Relaxed structures: P6/mmm LaGa2(10-11) on Pnma NiSi(111)

3 cells of LaGa2(10-11) on 2 of NiSi(111), with [11-2-3] along [1-10]; the film is strained by +4.9% and −2.9% in the plane and −0.4% along its normal. The learned potential PET-MAD placed the film on the substrate, for up to three pairs of terminations. DFT then relaxed up to 6 Å on each side of the interface, with the rest of the substrate held and the rest of the film rigid, and the same atoms of each slab alone.

The interface (30 Ga, 15 La, 40 Ni and 40 Si atoms), relaxed in r2SCAN+rVV10:
125
Lattice="6.0976 0 0 2.4637 12.4527 0 0 0 38.4" pbc="T T F"
Si 3.081 2.707 6.914
Si 7.362 8.934 6.914
Si 0.781 0.235 7.094
Ni 4.714 1.145 7.106
Si 1.303 5.717 7.083
Si 5.062 6.461 7.094
Ni 2.897 7.371 7.106
Si 5.584 11.944 7.083
Ni 3.524 4.868 7.356
Ni 7.805 11.094 7.356
Si 5.37 3.432 7.485
Si 3.553 9.659 7.485
Ni 1.428 3.71 8.222
Ni 5.708 9.936 8.222
Ni 2.388 1.226 8.543
Ni 6.668 7.452 8.543
Si 4.646 1.576 9.287
Si 2.829 7.802 9.287
Ni 0.241 0.023 9.455
Ni 4.521 6.249 9.455
Si 3.125 4.47 9.602
Si 6.778 5.456 9.637
Si 7.406 10.696 9.602
Si 4.961 11.682 9.637
Ni 5.377 3.718 9.853
Ni 3.56 9.944 9.853
Si 0.983 2.192 9.999
Si 5.264 8.418 9.999
Ni 3.217 2.489 10.773
Ni 7.498 8.715 10.773
Ni 4.185 0.007 11.007
Ni 2.368 6.234 11.007
Si 0.335 0.31 11.735
Si 4.616 6.536 11.735
Ni 6.324 5.009 11.946
Ni 4.508 11.235 11.946
Si 4.916 3.246 12.089
Si 2.475 4.249 12.148
Si 3.099 9.472 12.089
Si 6.756 10.476 12.148
Ni 1.067 2.486 12.291
Ni 5.347 8.712 12.291
Si 2.776 0.959 12.503
Si 7.056 7.185 12.503
Ni 5.019 1.256 13.211
Ni 3.21 7.495 13.227
Ni 4.189 5.003 13.491
Ni 2.368 11.23 13.466
Si 6.433 5.32 14.231
Si 4.592 11.513 14.244
Ni 2.038 3.78 14.402
Ni 6.3 9.981 14.416
Si 0.642 1.998 14.563
Si 4.265 2.997 14.648
Si 4.888 8.248 14.621
Si 2.451 9.254 14.661
Ni 2.871 1.222 14.818
Ni 7.166 7.48 14.787
Si 7.04 12.149 14.931
Si 2.807 5.985 14.985
Ni 0.709 0 15.729
Ni 5.044 6.262 15.762
Ni 5.98 3.783 15.935
Ni 4.12 10.011 16.02
Si 2.159 4.185 16.656
Si 6.37 10.325 16.718
Ni 3.795 2.575 16.941
Ni 2.075 8.859 16.94
Si 5.951 1.764 16.972
Ni 4.506 0.083 17.137
Si 6.705 7.126 17.113
Si 4.296 8.027 17.218
Si 2.286 0.911 17.267
Ni 2.856 6.326 17.253
Si 4.534 4.667 17.485
Si 2.622 11.059 17.569
Ni 6.703 5.092 18.018
Ni 4.852 11.338 18.108
Ni 1.409 2.75 18.177
Ni 6.021 8.836 18.399
Ga 1.734 6.746 19.434
Ga 3.382 2.789 19.485
Ga 6.845 10.906 19.463
La 5.977 1.186 19.96
La 3.503 9.516 20.009
Ga 1.453 4.268 20.213
La 4.709 5.823 20.162
Ga 2.843 0.212 20.3
Ga 6.614 8.581 20.7
Ga 6.157 3.748 22.255
Ga 3.843 12.071 22.323
Ga 5.014 7.951 22.465
La 3.083 2.596 22.666
La 1.922 6.742 22.789
La 6.827 10.946 22.814
Ga 6.143 1.471 23.33
Ga 4.971 5.604 23.399
Ga 3.734 9.805 23.377
Ga 4.542 0.848 25.131
Ga 3.33 4.999 25.131
Ga 2.119 9.15 25.131
La 6.375 3.851 25.662
La 5.164 8.002 25.662
La 3.953 12.153 25.662
Ga 3.324 2.707 26.2
Ga 2.113 6.858 26.2
Ga 6.999 11.009 26.2
Ga 1.649 2.095 27.974
Ga 6.536 6.246 27.974
Ga 5.324 10.397 27.974
La 4.733 0.916 28.379
La 3.522 5.067 28.379
La 2.311 9.217 28.379
Ga 6.573 3.981 29.109
Ga 5.361 8.132 29.109
Ga 4.15 12.283 29.109
Ga 4.769 3.193 30.771
Ga 3.558 7.344 30.771
Ga 2.346 11.495 30.771
La 1.733 2.183 31.286
La 6.619 6.334 31.286
La 5.408 10.485 31.286
Ga 4.42 0.8 31.578
Ga 3.209 4.951 31.578
Ga 1.998 9.102 31.578

The strained slab of P6/mmm LaGa2(10-11) alone (30 Ga and 15 La atoms), relaxed in r2SCAN+rVV10:
45
Lattice="6.0976 0 0 2.4637 12.4527 0 0 0 25.6" pbc="T T F"
Ga 3.225 2.673 6.819
Ga 2.014 6.824 6.819
Ga 6.9 10.975 6.819
La 5.957 1.313 7.089
La 4.745 5.464 7.088
La 3.534 9.615 7.089
Ga 2.885 0.279 7.623
Ga 1.674 4.43 7.623
Ga 6.559 8.581 7.623
Ga 6.093 3.709 9.386
Ga 4.881 7.86 9.385
Ga 3.67 12.011 9.386
La 3.031 2.585 10.003
La 1.82 6.736 10.003
La 6.707 10.887 10.003
Ga 6.08 1.428 10.451
Ga 4.869 5.579 10.452
Ga 3.658 9.73 10.452
Ga 4.484 0.819 12.265
Ga 3.273 4.97 12.265
Ga 2.062 9.121 12.265
La 6.318 3.822 12.795
La 5.107 7.973 12.795
La 3.896 12.124 12.795
Ga 3.267 2.678 13.334
Ga 2.055 6.829 13.334
Ga 6.942 10.98 13.334
Ga 1.592 2.066 15.107
Ga 6.478 6.217 15.107
Ga 5.267 10.368 15.107
La 4.676 0.887 15.512
La 3.465 5.037 15.512
La 2.254 9.188 15.512
Ga 6.516 3.952 16.242
Ga 5.304 8.102 16.242
Ga 4.093 12.253 16.242
Ga 4.712 3.164 17.905
Ga 3.5 7.315 17.905
Ga 2.289 11.466 17.905
La 1.676 2.154 18.419
La 6.562 6.305 18.419
La 5.351 10.456 18.419
Ga 4.363 0.771 18.712
Ga 3.152 4.922 18.712
Ga 1.941 9.073 18.712

The interface (30 Ga, 15 La, 40 Ni and 40 Si atoms), relaxed in r2SCAN+rVV10:
125
Lattice="6.0976 0 0 2.4637 12.4527 0 0 0 38.4" pbc="T T F"
Ni 2.74 0.942 6.8
Ni 7.02 7.168 6.8
Si 4.907 1.406 7.09
Si 3.09 7.633 7.09
Si 6.986 5.046 7.276
Si 5.169 11.272 7.276
Si 3.219 4.424 7.418
Ni 4.796 6.068 7.409
Si 7.499 10.65 7.418
Ni 2.979 12.294 7.409
Si 1.106 2.139 7.746
Ni 5.401 3.553 7.671
Si 5.387 8.365 7.746
Ni 3.584 9.779 7.671
Ni 3.313 2.45 8.607
Ni 7.594 8.677 8.607
Ni 2.422 6.186 8.817
Ni 6.703 12.412 8.817
Si 0.356 0.308 9.568
Si 4.637 6.534 9.568
Ni 6.357 5 9.714
Ni 4.54 11.226 9.714
Si 4.959 3.247 9.926
Si 2.502 4.207 9.93
Si 3.142 9.473 9.926
Si 6.783 10.433 9.93
Ni 1.093 2.459 10.098
Ni 5.373 8.685 10.098
Si 2.802 0.918 10.288
Si 7.083 7.145 10.288
Ni 5.034 1.245 11.042
Ni 3.217 7.471 11.042
Ni 4.192 4.991 11.305
Ni 2.376 11.217 11.305
Si 6.433 5.287 12.013
Si 4.616 11.514 12.013
Ni 2.044 3.76 12.224
Ni 6.324 9.986 12.224
Si 0.635 1.997 12.367
Si 4.292 3 12.426
Si 4.916 8.223 12.367
Si 2.475 9.226 12.426
Ni 2.884 1.237 12.569
Ni 7.164 7.463 12.569
Si 2.776 5.936 12.781
Si 7.056 12.162 12.781
Ni 0.74 0.004 13.493
Ni 5.027 6.242 13.506
Ni 4.193 9.979 13.743
Ni 6.003 3.76 13.771
Si 2.157 4.088 14.513
Si 6.428 10.264 14.52
Ni 3.858 2.527 14.7
Ni 2.018 8.728 14.699
Si 2.479 0.744 14.819
Si 6.088 1.751 14.89
Si 6.699 6.983 14.903
Si 4.274 7.991 14.918
Ni 2.873 6.238 15.076
Ni 7.17 12.424 15.103
Si 2.779 10.885 15.219
Si 4.608 4.724 15.269
Ni 5.029 11.198 16.009
Ni 6.851 5.01 16.076
Ni 1.675 2.566 16.202
Ni 5.924 8.752 16.305
Si 3.89 2.875 17.003
Si 1.7 0.529 17.136
Si 2.011 9.028 17.057
Ni 5.616 1.366 17.179
Ni 3.832 7.617 17.193
Ni 2.631 11.353 17.376
Ni 4.606 5.066 17.509
Si 2.301 6.037 17.484
Si 6.059 6.774 17.478
Si 4.337 9.837 17.731
Si 6.476 12.383 17.675
Si 6.317 3.416 17.777
Ni 6.571 10.274 18.215
Ni 2.385 3.928 18.271
Ga 4.984 1.782 19.574
Ga 3.586 5.752 19.639
Ga 2.541 9.971 19.601
La 1.723 0.543 20.019
La 5.389 8.531 20.137
La 6.528 4.841 20.307
Ga 7.069 11.726 20.364
Ga 3.32 3.389 20.499
Ga 2.374 7.659 20.747
Ga 1.869 2.847 22.449
Ga 5.577 11.169 22.378
Ga 6.882 7.071 22.571
La 4.893 1.69 22.802
La 3.747 5.852 22.907
La 2.502 10.024 22.87
Ga 1.837 0.552 23.437
Ga 5.494 8.897 23.442
Ga 6.779 4.722 23.521
Ga 5.142 4.099 25.246
Ga 3.931 8.25 25.246
Ga 2.72 12.401 25.246
La 2.09 2.951 25.776
La 6.976 7.102 25.776
La 5.765 11.252 25.776
Ga 5.136 1.807 26.314
Ga 3.925 5.958 26.314
Ga 2.713 10.108 26.314
Ga 3.461 1.195 28.088
Ga 2.25 5.346 28.088
Ga 7.136 9.496 28.088
La 0.448 0.015 28.493
La 5.334 4.166 28.493
La 4.123 8.317 28.493
Ga 2.287 3.08 29.223
Ga 7.173 7.231 29.223
Ga 5.962 11.382 29.223
Ga 0.483 2.293 30.885
Ga 5.37 6.444 30.885
Ga 4.158 10.595 30.885
La 3.545 1.283 31.4
La 2.334 5.434 31.4
La 7.22 9.585 31.4
Ga 5.021 4.051 31.693
Ga 3.81 8.202 31.693
Ga 2.599 12.353 31.693

The interface (30 Ga, 15 La, 40 Ni and 40 Si atoms), relaxed in r2SCAN+rVV10:
125
Lattice="6.0976 0 0 2.4637 12.4527 0 0 0 38.4" pbc="T T F"
Ni 1.601 3.507 6.717
Ni 5.882 9.733 6.717
Ni 2.669 1.095 7.114
Ni 6.949 7.321 7.114
Si 4.823 1.474 7.477
Si 3.006 7.7 7.477
Si 3.239 4.412 7.832
Si 6.86 5.252 7.777
Ni 4.702 6.112 7.845
Si 7.52 10.638 7.832
Si 5.043 11.479 7.777
Ni 2.885 12.338 7.845
Ni 5.396 3.598 8.133
Ni 3.579 9.825 8.133
Si 1.026 2.068 8.269
Si 5.306 8.295 8.269
Ni 3.312 2.448 9.07
Ni 7.593 8.675 9.07
Ni 2.393 6.184 9.198
Ni 6.674 12.41 9.198
Si 0.337 0.284 10.035
Si 4.617 6.51 10.035
Ni 6.358 5.004 10.174
Ni 4.541 11.231 10.174
Si 4.96 3.248 10.37
Si 2.504 4.221 10.363
Si 3.143 9.474 10.37
Si 6.785 10.447 10.363
Ni 1.095 2.46 10.543
Ni 5.375 8.687 10.543
Si 2.808 0.916 10.733
Si 7.089 7.143 10.733
Ni 5.029 1.247 11.489
Ni 3.212 7.473 11.489
Ni 4.19 4.987 11.757
Ni 2.373 11.213 11.757
Si 6.433 5.287 12.462
Si 4.616 11.514 12.462
Ni 2.044 3.76 12.674
Ni 6.324 9.986 12.674
Si 0.635 1.997 12.817
Si 4.916 8.223 12.817
Si 4.292 3 12.876
Si 2.475 9.226 12.876
Ni 2.884 1.237 13.019
Ni 7.164 7.463 13.019
Si 7.04 12.144 13.191
Si 2.766 5.927 13.256
Ni 5.021 6.248 13.95
Ni 0.746 0.01 13.956
Ni 5.994 3.771 14.166
Ni 4.166 9.991 14.242
Si 2.132 4.02 14.955
Si 6.417 10.3 15.012
Ni 3.857 2.503 15.167
Ni 2.051 8.796 15.25
Si 6.16 1.807 15.315
Si 6.723 7.035 15.311
Ni 4.692 0.069 15.402
Si 2.427 0.73 15.365
Si 4.275 7.992 15.383
Ni 2.855 6.206 15.533
Si 4.551 4.667 15.623
Si 2.796 10.98 15.791
Ni 6.788 4.998 16.363
Ni 5.083 11.251 16.625
Ni 1.762 2.519 16.755
Ni 5.988 8.76 16.777
Ni 5.774 1.427 17.53
Si 3.932 2.837 17.506
Ni 3.718 7.531 17.59
Si 6.941 12.103 17.59
Si 2.035 9.184 17.654
Ni 4.498 5.051 17.794
Si 6.017 6.709 17.767
Si 2.283 5.752 17.892
Si 1.932 0.648 18.047
Ni 2.929 11.364 18.042
Si 6.285 3.631 18.141
Si 4.463 9.556 18.286
Ga 5.025 1.865 19.808
Ga 4.078 6.269 19.846
La 2.394 3.299 20.114
Ga 2.648 10.251 20.128
La 5.934 11.394 20.209
La 7.373 7.486 20.275
Ga 0.685 0.262 20.506
Ga 5.523 4.36 20.566
Ga 4.399 8.592 20.738
Ga 0.999 5.003 22.477
Ga 2.151 0.837 22.56
Ga 5.848 9.145 22.664
La 5.257 2.003 22.923
La 4.09 6.147 22.998
La 2.874 10.304 23.102
Ga 2.273 3.155 23.507
Ga 5.947 11.481 23.546
Ga 7.16 7.275 23.555
Ga 3.832 3.766 25.35
Ga 2.62 7.917 25.35
Ga 7.507 12.068 25.35
La 1.998 0.763 25.88
La 6.884 4.914 25.88
La 5.673 9.065 25.88
Ga 5.049 1.907 26.418
Ga 3.838 6.058 26.418
Ga 2.627 10.209 26.418
Ga 0.626 2.52 28.192
Ga 5.513 6.67 28.192
Ga 4.301 10.821 28.192
La 3.64 3.699 28.597
La 2.429 7.85 28.597
La 7.315 12.001 28.597
Ga 1.801 0.634 29.327
Ga 6.687 4.785 29.327
Ga 5.475 8.936 29.327
Ga 3.604 1.421 30.989
Ga 2.393 5.572 30.989
Ga 7.279 9.723 30.989
La 0.543 2.431 31.504
La 5.429 6.582 31.504
La 4.218 10.733 31.504
Ga 3.953 3.814 31.797
Ga 2.742 7.965 31.797
Ga 7.628 12.116 31.797
